Relaxed surfaces of Lu2CuGa3 (P3m1)

Miller indices refer to the conventional cell with roughly a = 4.3 Å, c = 7.0 Å. A slab's termination, or an adsorbate's site, needn't be the most stable one. Unless it was free, the lattice is the bulk crystal's, which may come from another functional.

A (0001) slab (2 Cu, 6 Ga and 4 Lu atoms), relaxed in r2SCAN with the first 5 atoms held:
12
Lattice="4.2873 0 0 -2.1436 3.7129 0 0 0 27.7082" pbc="T T F"
Cu 0 2.475 11.164
Ga 2.144 1.238 11.608
Lu 0 0 13.104
Ga 2.144 1.238 14.604
Ga 0 2.475 15.305
Ga 2.144 1.238 8.028
Ga 0 2.475 8.276
Lu 0 0 9.775
Lu 0 0 16.815
Cu 0 2.475 18.247
Ga 2.144 1.238 18.711
Lu 0 0 20.075

A (0001) slab (2 Cu, 6 Ga and 4 Lu atoms), relaxed in r2SCAN with the first 5 atoms held:
12
Lattice="4.2873 0 0 -2.1436 3.7129 0 0 0 27.6979" pbc="T T F"
Ga 2.144 1.238 12.393
Ga 0 2.475 13.094
Lu 0 0 14.604
Cu 0 2.475 15.937
Ga 2.144 1.238 16.381
Lu 0 0 7.583
Cu 0 2.475 8.859
Ga 2.144 1.238 9.31
Lu 0 0 10.888
Lu 0 0 17.914
Ga 2.144 1.238 19.422
Ga 0 2.475 19.601

A (10-12) slab (5 Cu, 15 Ga and 10 Lu atoms), relaxed in r2SCAN with the first 8 atoms held:
30
Lattice="4.2873 0 0 0 10.1939 0 0 0 26.5863" pbc="T T F"
Ga 2.144 6.903 11.335
Cu 2.144 4.796 12.707
Ga 0 0.144 13.18
Lu 0 7.027 13.273
Lu 2.144 2.08 13.432
Ga 2.144 8.956 13.517
Ga 0 4.199 13.879
Cu 0 2.091 15.251
Ga 0 5.576 8.017
Cu 2.144 0.279 8.087
Lu 0 2.31 8.243
Ga 2.144 4.247 8.279
Lu 2.144 7.461 8.324
Ga 0 9.632 8.747
Cu 0 7.549 10.196
Ga 2.144 2.836 10.575
Lu 2.144 9.736 10.759
Lu 0 4.778 10.87
Ga 0 1.494 11.012
Ga 2.144 7.608 15.748
Lu 2.144 4.318 15.833
Lu 0 9.582 15.902
Ga 0 6.273 16.146
Ga 2.144 1.469 16.419
Cu 2.144 9.523 17.794
Ga 0 4.72 18.285
Lu 0 1.552 18.373
Lu 2.144 6.69 18.537
Ga 2.144 3.431 18.693
Ga 0 8.66 18.668

A (01-12) slab (5 Cu, 15 Ga and 10 Lu atoms), relaxed in r2SCAN with the first 8 atoms held:
30
Lattice="4.2873 0 0 0 10.1939 0 0 0 26.7734" pbc="T T F"
Ga 2.144 7.777 11.522
Ga 2.144 10.061 12.707
Cu 0 4.519 13.18
Lu 2.144 2.704 13.303
Lu 0 7.652 13.462
Ga 2.144 5.725 13.704
Ga 0 0.288 14.066
Ga 0 2.572 15.251
Ga 2.144 3.995 8.023
Lu 0 2.047 8.331
Lu 2.144 7.321 8.284
Cu 0 9.135 8.41
Ga 2.144 0.035 8.694
Ga 0 5.082 8.827
Ga 0 7.245 10.231
Cu 2.144 1.922 10.451
Lu 2.144 4.986 10.946
Lu 0 10.184 10.852
Ga 0 3.009 11.126
Cu 2.144 7.235 15.741
Lu 0 5.357 15.832
Lu 2.144 0.133 15.955
Ga 0 8.343 16.353
Ga 2.144 3.046 16.567
Ga 2.144 5.243 17.941
Cu 0 0.098 17.967
Lu 2.144 8.274 18.437
Lu 0 2.988 18.561
Ga 2.144 1.132 18.712
Ga 0 6.291 18.781

A (10-13) slab (6 Cu, 18 Ga and 12 Lu atoms), relaxed in r2SCAN with the first 15 atoms held:
36
Lattice="4.2873 0 0 2.1436 13.147 0 0 0 26.5716" pbc="T T F"
Lu 4.287 5.449 11.015
Ga 4.287 2.557 11.062
Ga 2.144 7.294 11.628
Ga 4.287 8.715 11.565
Cu 4.287 0.223 12.001
Lu 2.144 10.565 12.186
Lu 2.144 2.303 12.987
Ga 4.287 12.558 13.035
Ga 2.144 5.569 13.537
Ga 4.287 4.148 13.6
Cu 4.287 10.225 13.973
Lu 4.287 7.419 14.159
Ga 2.144 9.412 15.007
Lu 2.144 12.304 14.96
Ga 4.287 2.423 15.509
Ga 2.144 2.003 7.585
Ga 4.287 0.783 8.101
Lu 4.287 3.768 8.177
Cu 4.287 6.688 8.517
Ga 2.144 5.709 9.016
Lu 2.144 8.585 9.092
Ga 4.287 10.421 9.458
Ga 2.144 11.777 9.535
Cu 2.144 3.419 10.073
Lu 2.144 0.477 10.168
Ga 2.144 1.022 15.666
Lu 2.144 4.304 16.049
Cu 2.144 7.121 15.97
Ga 4.287 6.335 17.001
Lu 4.287 9.2 17.036
Ga 4.287 12.316 17.524
Ga 2.144 10.986 17.662
Cu 4.287 4.013 17.993
Lu 4.287 1.077 18.088
Ga 2.144 2.974 18.648
Lu 2.144 6.004 18.738
